Relaxed structures: Fm-3m Pd(111) on P-4m2 AlInAs2(100) [zincblende (110)]

15 cells of Pd(111) on 4 of AlInAs2(100), with [10-1] along [010]; the film is strained by +0.1% and −1.1% in the plane and +0.7% along its normal. The learned potential PET-MAD placed the film on the substrate, for up to three pairs of terminations. DFT then relaxed up to 6 Å on each side of the interface, with the rest of the substrate held and the rest of the film rigid, and the same atoms of each slab alone.

The interface (Al24As48In24Pd90), relaxed in r2SCAN+rVV10:
186
Lattice="-8.2796 0 0 -4.1398 -11.7964 0 0 0 50.4" pbc="T T F"
As -10.351 -7.72 7.113
As -6.212 -7.72 7.113
As -6.212 -1.822 7.113
As -2.072 -1.822 7.113
In -8.281 -6.338 7.767
In -4.142 -6.338 7.767
In -8.281 -0.44 7.767
In -4.142 -0.44 7.767
Al -10.348 -8.849 9.294
Al -6.208 -8.849 9.294
Al -6.208 -2.951 9.294
Al -2.068 -2.951 9.294
As -8.278 -10.197 9.359
As -4.139 -10.197 9.359
As -8.278 -4.299 9.359
As -4.139 -4.299 9.359
As -10.346 -7.53 11.416
As -6.206 -7.53 11.416
As -6.206 -1.631 11.416
As -2.066 -1.631 11.416
In -8.275 -5.912 11.455
In -4.136 -5.912 11.455
In -8.275 -0.014 11.455
In -4.136 -0.014 11.455
As -8.28 -10.195 13.5
As -4.14 -10.195 13.5
Al -10.35 -8.847 13.5
Al -6.21 -8.847 13.5
As -8.28 -4.297 13.5
As -4.14 -4.297 13.5
Al -6.21 -2.949 13.5
Al -2.07 -2.949 13.5
As -10.35 -7.499 15.57
As -6.21 -7.499 15.57
In -8.28 -5.898 15.57
In -4.14 -5.898 15.57
As -6.21 -1.601 15.57
As -2.07 -1.601 15.57
In -4.14 0 15.57
In 0 0 15.57
As -8.28 -10.195 17.64
As -4.14 -10.195 17.64
Al -10.35 -8.847 17.64
Al -6.21 -8.847 17.64
As -8.28 -4.297 17.64
As -4.14 -4.297 17.64
Al -6.21 -2.949 17.64
Al -2.07 -2.949 17.64
As -10.35 -7.499 19.71
As -6.21 -7.499 19.71
In -8.28 -5.898 19.71
In -4.14 -5.898 19.71
As -6.21 -1.601 19.71
As -2.07 -1.601 19.71
In -4.14 0 19.71
In 0 0 19.71
As -8.28 -10.195 21.78
As -4.14 -10.195 21.78
Al -10.35 -8.847 21.78
Al -6.21 -8.847 21.78
As -8.28 -4.297 21.78
As -4.14 -4.297 21.78
Al -6.21 -2.949 21.78
Al -2.07 -2.949 21.78
As -10.35 -7.499 23.849
As -6.21 -7.499 23.849
In -8.28 -5.898 23.849
In -4.14 -5.898 23.849
As -6.21 -1.601 23.849
As -2.07 -1.601 23.849
In -4.14 0 23.849
In 0 0 23.849
As -8.283 -10.175 25.912
As -4.141 -10.209 25.925
Al -10.378 -8.859 25.892
Al -6.185 -8.862 25.889
As -8.282 -4.241 25.859
Al -6.178 -2.981 25.89
Al -2.106 -2.98 25.892
As -4.142 -4.38 26.038
In -8.28 -5.975 27.744
In -4.148 -0.181 27.793
As -6.234 -7.531 27.949
As -6.349 -1.548 27.877
As -1.943 -1.544 27.879
As -10.331 -7.526 27.952
In -4.145 -11.541 28.215
In -4.146 -5.932 28.27
As -4.14 -9.543 30
As -8.272 -10.78 30.131
Al -9.94 -8.739 30.073
Al -6.625 -8.742 30.07
As -4.134 -4.058 30.22
Al -6.307 -2.254 30.188
Al -2.003 -2.235 30.195
As -8.274 -5.136 30.262
Pd -8.279 -3.193 31.575
Pd -4.122 -0.999 31.699
Pd -8.273 -8 31.837
Pd -9.694 -5.704 32.023
Pd -6.846 -5.709 32.013
Pd -4.129 -5.729 31.996
Pd -9.691 -10.375 32.057
Pd -6.848 -10.375 32.06
Pd -11.053 -8.032 32.078
Pd -5.48 -8.035 32.061
Pd -5.538 -3.362 32.125
Pd -2.725 -3.36 32.14
Pd -6.891 -0.905 32.063
Pd -1.363 -0.902 32.066
Pd -4.128 -10.437 32.16
Pd -8.271 -9.616 34.318
Pd -9.64 -7.276 34.296
Pd -6.901 -7.275 34.287
Pd -4.131 -7.272 34.35
Pd -8.269 -4.899 34.263
Pd -5.513 -4.935 34.345
Pd -2.753 -4.937 34.348
Pd -6.915 -2.564 34.292
Pd -1.35 -2.565 34.296
Pd -4.135 -2.531 34.332
Pd -5.495 -0.21 34.297
Pd -2.771 -0.209 34.3
Pd -11.008 -9.641 34.364
Pd -5.532 -9.639 34.361
Pd -8.271 -0.205 34.374
Pd -11.031 -11.248 36.596
Pd -8.279 -11.247 36.576
Pd -5.53 -11.25 36.595
Pd -9.654 -8.88 36.589
Pd -6.904 -8.881 36.587
Pd -4.141 -8.893 36.597
Pd -8.279 -6.523 36.555
Pd -5.525 -6.532 36.59
Pd -2.755 -6.531 36.594
Pd -9.655 -4.169 36.567
Pd -6.906 -4.169 36.566
Pd -4.141 -4.165 36.597
Pd -8.28 -1.817 36.588
Pd -5.526 -1.813 36.573
Pd -2.755 -1.812 36.575
Pd -9.671 -10.469 38.837
Pd -6.911 -10.469 38.837
Pd -4.152 -10.469 38.837
Pd -11.051 -8.11 38.837
Pd -8.291 -8.11 38.837
Pd -5.532 -8.11 38.837
Pd -9.671 -5.75 38.837
Pd -6.911 -5.75 38.837
Pd -4.152 -5.75 38.837
Pd -8.291 -3.391 38.837
Pd -5.532 -3.391 38.837
Pd -2.772 -3.391 38.837
Pd -6.911 -1.032 38.837
Pd -4.152 -1.032 38.837
Pd -1.392 -1.032 38.837
Pd -11.05 -9.691 41.076
Pd -8.29 -9.691 41.076
Pd -5.53 -9.691 41.076
Pd -9.67 -7.332 41.076
Pd -6.91 -7.332 41.076
Pd -4.15 -7.332 41.076
Pd -8.29 -4.972 41.076
Pd -5.53 -4.972 41.076
Pd -2.77 -4.972 41.076
Pd -6.91 -2.613 41.076
Pd -4.15 -2.613 41.076
Pd -1.39 -2.613 41.076
Pd -8.29 -0.254 41.076
Pd -5.53 -0.254 41.076
Pd -2.77 -0.254 41.076
Pd -11.049 -11.266 43.344
Pd -8.289 -11.266 43.344
Pd -5.529 -11.266 43.344
Pd -9.669 -8.907 43.344
Pd -6.909 -8.907 43.344
Pd -4.149 -8.907 43.344
Pd -8.289 -6.548 43.344
Pd -5.529 -6.548 43.344
Pd -2.769 -6.548 43.344
Pd -9.669 -4.189 43.344
Pd -6.909 -4.189 43.344
Pd -4.149 -4.189 43.344
Pd -8.289 -1.829 43.344
Pd -5.529 -1.829 43.344
Pd -2.769 -1.829 43.344

The strained slab of Fm-3m Pd(111) alone (Pd90), relaxed in r2SCAN+rVV10:
90
Lattice="-8.2796 0 0 -4.1398 -11.7964 0 0 0 25.6" pbc="T T F"
Pd -9.647 -10.386 7.176
Pd -6.887 -10.388 7.176
Pd -4.125 -10.387 7.176
Pd -11.027 -8.026 7.177
Pd -8.267 -8.028 7.176
Pd -5.506 -8.03 7.177
Pd -9.646 -5.668 7.175
Pd -6.887 -5.669 7.175
Pd -4.127 -5.671 7.175
Pd -8.268 -3.309 7.176
Pd -5.507 -3.31 7.177
Pd -2.747 -3.31 7.176
Pd -6.886 -0.951 7.176
Pd -4.127 -0.951 7.176
Pd -1.367 -0.95 7.176
Pd -11.034 -9.628 9.443
Pd -8.274 -9.628 9.443
Pd -5.515 -9.629 9.443
Pd -9.652 -7.269 9.444
Pd -6.893 -7.269 9.443
Pd -4.134 -7.269 9.445
Pd -8.273 -4.91 9.444
Pd -5.513 -4.91 9.443
Pd -2.753 -4.911 9.443
Pd -6.894 -2.55 9.444
Pd -4.134 -2.552 9.444
Pd -1.374 -2.551 9.443
Pd -8.274 -0.192 9.443
Pd -5.515 -0.192 9.443
Pd -2.755 -0.192 9.443
Pd -11.037 -11.227 11.68
Pd -8.277 -11.228 11.68
Pd -5.517 -11.227 11.679
Pd -9.656 -8.868 11.681
Pd -6.897 -8.868 11.681
Pd -4.137 -8.868 11.68
Pd -8.276 -6.508 11.681
Pd -5.517 -6.508 11.681
Pd -2.757 -6.509 11.681
Pd -9.656 -4.15 11.68
Pd -6.896 -4.149 11.68
Pd -4.136 -4.149 11.68
Pd -8.276 -1.789 11.68
Pd -5.516 -1.79 11.68
Pd -2.756 -1.79 11.68
Pd -9.655 -10.46 13.918
Pd -6.896 -10.46 13.918
Pd -4.136 -10.46 13.918
Pd -11.035 -8.101 13.918
Pd -8.275 -8.101 13.918
Pd -5.516 -8.101 13.918
Pd -9.655 -5.742 13.918
Pd -6.895 -5.742 13.918
Pd -4.136 -5.742 13.918
Pd -8.275 -3.383 13.918
Pd -5.516 -3.383 13.918
Pd -2.756 -3.383 13.918
Pd -6.896 -1.023 13.918
Pd -4.136 -1.023 13.918
Pd -1.376 -1.023 13.918
Pd -11.034 -9.683 16.158
Pd -8.274 -9.683 16.158
Pd -5.514 -9.683 16.158
Pd -9.654 -7.323 16.158
Pd -6.894 -7.323 16.158
Pd -4.134 -7.323 16.158
Pd -8.274 -4.964 16.158
Pd -5.514 -4.964 16.158
Pd -2.755 -4.964 16.158
Pd -6.894 -2.605 16.158
Pd -4.134 -2.605 16.158
Pd -1.375 -2.605 16.158
Pd -8.274 -0.245 16.158
Pd -5.514 -0.245 16.158
Pd -2.754 -0.245 16.158
Pd -11.033 -11.258 18.425
Pd -8.273 -11.258 18.425
Pd -5.513 -11.258 18.425
Pd -9.653 -8.899 18.425
Pd -6.893 -8.899 18.425
Pd -4.133 -8.899 18.425
Pd -8.273 -6.539 18.425
Pd -5.513 -6.539 18.425
Pd -2.753 -6.539 18.425
Pd -9.653 -4.18 18.425
Pd -6.893 -4.18 18.425
Pd -4.133 -4.18 18.425
Pd -8.273 -1.821 18.425
Pd -5.513 -1.821 18.425
Pd -2.753 -1.821 18.425

The interface (Al24As48In24Pd90), relaxed in r2SCAN+rVV10:
186
Lattice="-8.2796 0 0 -4.1398 -11.7964 0 0 0 50.4" pbc="T T F"
As -8.284 -10.325 6.966
As -4.144 -10.325 6.966
As -8.284 -4.427 6.966
As -4.144 -4.427 6.966
Al -10.353 -9.241 7.709
Al -6.213 -9.241 7.709
Al -6.213 -3.343 7.709
Al -2.074 -3.343 7.709
In -8.278 -11.762 9.197
In -4.138 -11.762 9.197
In -8.278 -5.864 9.197
In -4.138 -5.864 9.197
As -10.349 -7.475 9.376
As -6.209 -7.475 9.376
As -6.209 -1.577 9.376
As -2.07 -1.577 9.376
As -8.28 -10.22 11.363
As -4.14 -10.22 11.363
Al -10.35 -8.864 11.418
Al -6.21 -8.864 11.418
As -8.28 -4.322 11.363
As -4.14 -4.322 11.363
Al -6.21 -2.966 11.418
Al -2.07 -2.966 11.418
As -10.35 -7.499 13.461
As -6.21 -7.499 13.461
In -8.28 -5.898 13.461
In -4.14 -5.898 13.461
As -6.21 -1.601 13.461
As -2.07 -1.601 13.461
In -4.14 0 13.461
In 0 0 13.461
As -8.28 -10.195 15.531
As -4.14 -10.195 15.531
Al -10.35 -8.847 15.531
Al -6.21 -8.847 15.531
As -8.28 -4.297 15.531
As -4.14 -4.297 15.531
Al -6.21 -2.949 15.531
Al -2.07 -2.949 15.531
As -10.35 -7.499 17.601
As -6.21 -7.499 17.601
In -8.28 -5.898 17.601
In -4.14 -5.898 17.601
As -6.21 -1.601 17.601
As -2.07 -1.601 17.601
In -4.14 0 17.601
In 0 0 17.601
As -8.28 -10.195 19.671
As -4.14 -10.195 19.671
Al -10.35 -8.847 19.671
Al -6.21 -8.847 19.671
As -8.28 -4.297 19.671
As -4.14 -4.297 19.671
Al -6.21 -2.949 19.671
Al -2.07 -2.949 19.671
As -10.35 -7.499 21.741
As -6.21 -7.499 21.741
In -8.28 -5.898 21.741
In -4.14 -5.898 21.741
As -6.21 -1.601 21.741
As -2.07 -1.601 21.741
In -4.14 0 21.741
In 0 0 21.741
As -8.28 -10.195 23.811
As -4.14 -10.195 23.811
Al -10.35 -8.847 23.811
Al -6.21 -8.847 23.811
As -8.28 -4.297 23.811
As -4.14 -4.297 23.811
Al -6.21 -2.949 23.811
Al -2.07 -2.949 23.811
As -6.209 -7.465 25.832
In -8.244 -0.07 25.825
In -4.174 -0.069 25.826
As -10.35 -7.464 25.889
In -8.266 -5.875 25.89
In -4.152 -5.872 25.893
As -2.07 -1.595 25.872
As -6.209 -1.689 25.957
As -8.252 -10.184 27.811
As -4.167 -10.183 27.809
Al -10.35 -8.899 27.896
Al -6.21 -8.805 27.889
Al -2.07 -2.995 27.89
As -8.288 -4.298 27.976
As -4.133 -4.296 27.982
Al -6.213 -2.936 28.162
As -6.206 -7.279 29.774
In -8.534 -5.908 30.033
In -3.872 -5.921 30.029
In -8.145 -11.294 30.119
In -4.265 -11.295 30.116
As -10.342 -8.339 30.331
As -2.062 -2.345 30.317
As -6.205 -1.505 30.261
Pd -2.062 -0.523 31.812
Pd -10.336 -10.115 32.008
Pd -2.06 -5.317 32.018
Pd -6.199 -7.688 32.126
Pd -6.198 -3.061 32.113
Pd -8.932 -3.017 32.087
Pd -3.464 -3.012 32.098
Pd -8.922 -7.667 32.151
Pd -3.473 -7.667 32.154
Pd -7.579 -0.695 32.224
Pd -4.817 -0.693 32.233
Pd -7.559 -9.982 32.269
Pd -4.837 -9.983 32.267
Pd -7.54 -5.316 32.34
Pd -4.852 -5.316 32.339
Pd -7.564 -11.656 34.417
Pd -4.833 -11.655 34.417
Pd -10.338 -6.902 34.449
Pd -2.057 -2.181 34.372
Pd -10.34 -11.624 34.458
Pd -8.98 -9.286 34.453
Pd -6.198 -9.273 34.495
Pd -3.419 -9.286 34.453
Pd -7.59 -6.947 34.473
Pd -4.809 -6.949 34.475
Pd -8.986 -4.546 34.452
Pd -6.195 -4.547 34.528
Pd -3.411 -4.549 34.452
Pd -7.582 -2.226 34.455
Pd -4.814 -2.227 34.457
Pd -11.731 -10.897 36.704
Pd -8.961 -10.894 36.705
Pd -6.207 -10.892 36.705
Pd -10.346 -8.528 36.715
Pd -7.595 -8.53 36.723
Pd -4.821 -8.529 36.726
Pd -8.968 -6.163 36.717
Pd -6.207 -6.175 36.73
Pd -3.444 -6.163 36.718
Pd -7.594 -3.806 36.73
Pd -4.819 -3.804 36.733
Pd -2.066 -3.8 36.699
Pd -6.207 -1.449 36.717
Pd -3.44 -1.448 36.692
Pd -0.695 -1.45 36.689
Pd -10.358 -10.107 38.967
Pd -7.598 -10.107 38.967
Pd -4.838 -10.107 38.967
Pd -8.978 -7.748 38.967
Pd -6.218 -7.748 38.967
Pd -3.458 -7.748 38.967
Pd -7.598 -5.388 38.967
Pd -4.838 -5.388 38.967
Pd -2.079 -5.388 38.967
Pd -8.978 -3.029 38.967
Pd -6.218 -3.029 38.967
Pd -3.458 -3.029 38.967
Pd -7.598 -0.67 38.967
Pd -4.838 -0.67 38.967
Pd -2.079 -0.67 38.967
Pd -10.357 -11.688 41.206
Pd -7.597 -11.688 41.206
Pd -4.837 -11.688 41.206
Pd -8.977 -9.329 41.206
Pd -6.217 -9.329 41.206
Pd -3.457 -9.329 41.206
Pd -10.357 -6.97 41.206
Pd -7.597 -6.97 41.206
Pd -4.837 -6.97 41.206
Pd -8.977 -4.611 41.206
Pd -6.217 -4.611 41.206
Pd -3.457 -4.611 41.206
Pd -7.597 -2.251 41.206
Pd -4.837 -2.251 41.206
Pd -2.077 -2.251 41.206
Pd -11.735 -10.905 43.474
Pd -8.976 -10.905 43.474
Pd -6.216 -10.905 43.474
Pd -10.355 -8.545 43.474
Pd -7.596 -8.545 43.474
Pd -4.836 -8.545 43.474
Pd -8.976 -6.186 43.474
Pd -6.216 -6.186 43.474
Pd -3.456 -6.186 43.474
Pd -7.596 -3.827 43.474
Pd -4.836 -3.827 43.474
Pd -2.076 -3.827 43.474
Pd -6.216 -1.468 43.474
Pd -3.456 -1.468 43.474
Pd -0.696 -1.468 43.474
